Relaxed structures from a DFT study of gaseous SnMeEt; name: ethyl(methyl)tin

They can include metastable forms and fragments. An ion may have rearranged or come apart. Learned potentials proposed many of the starting structures.

The neutral form of SnMeEt (3 C, 8 H and 1 Sn atoms, singlet), relaxed in ωB97X-D3(BJ):
12
pbc="F F F"
Sn 0.59 1.421 0.379
C -0.544 1.943 -1.407
H -0.175 1.357 -2.255
H -1.595 1.671 -1.263
H -0.485 3.002 -1.658
C 0.611 -1.565 1.375
C 0.029 -0.685 0.269
H 1.705 -1.544 1.366
H 0.296 -1.22 2.365
H 0.304 -2.612 1.282
H 0.331 -1.044 -0.723
H -1.068 -0.723 0.269

The cation of SnMeEt (3 C, 8 H and 1 Sn atoms, charge +1, doublet), relaxed in ωB97X-D3(BJ):
12
pbc="F F F"
Sn 0.399 -1.606 -0.249
C -0.443 -1.372 1.694
H -0.372 -2.291 2.272
H -1.49 -1.085 1.565
H 0.096 -0.562 2.194
C 0.147 1.388 -0.597
C 0.413 0.176 -1.485
H 0.123 2.283 -1.226
H -0.815 1.327 -0.084
H 0.932 1.539 0.148
H 1.375 0.202 -1.998
H -0.366 0.001 -2.233

The anion of SnMeEt (3 C, 8 H and 1 Sn atoms, charge -1, doublet), relaxed in ωB97X-D3(BJ):
12
pbc="F F F"
Sn 0.785 1.546 -0.883
C -0.79 1.785 0.696
H -1.737 1.35 0.354
H -0.501 1.285 1.627
H -0.957 2.845 0.917
C 0.595 -1.446 0.173
C 0.35 -0.642 -1.105
H 1.638 -1.354 0.498
H -0.024 -1.068 0.994
H 0.377 -2.522 0.069
H 0.962 -1.037 -1.925
H -0.698 -0.741 -1.414
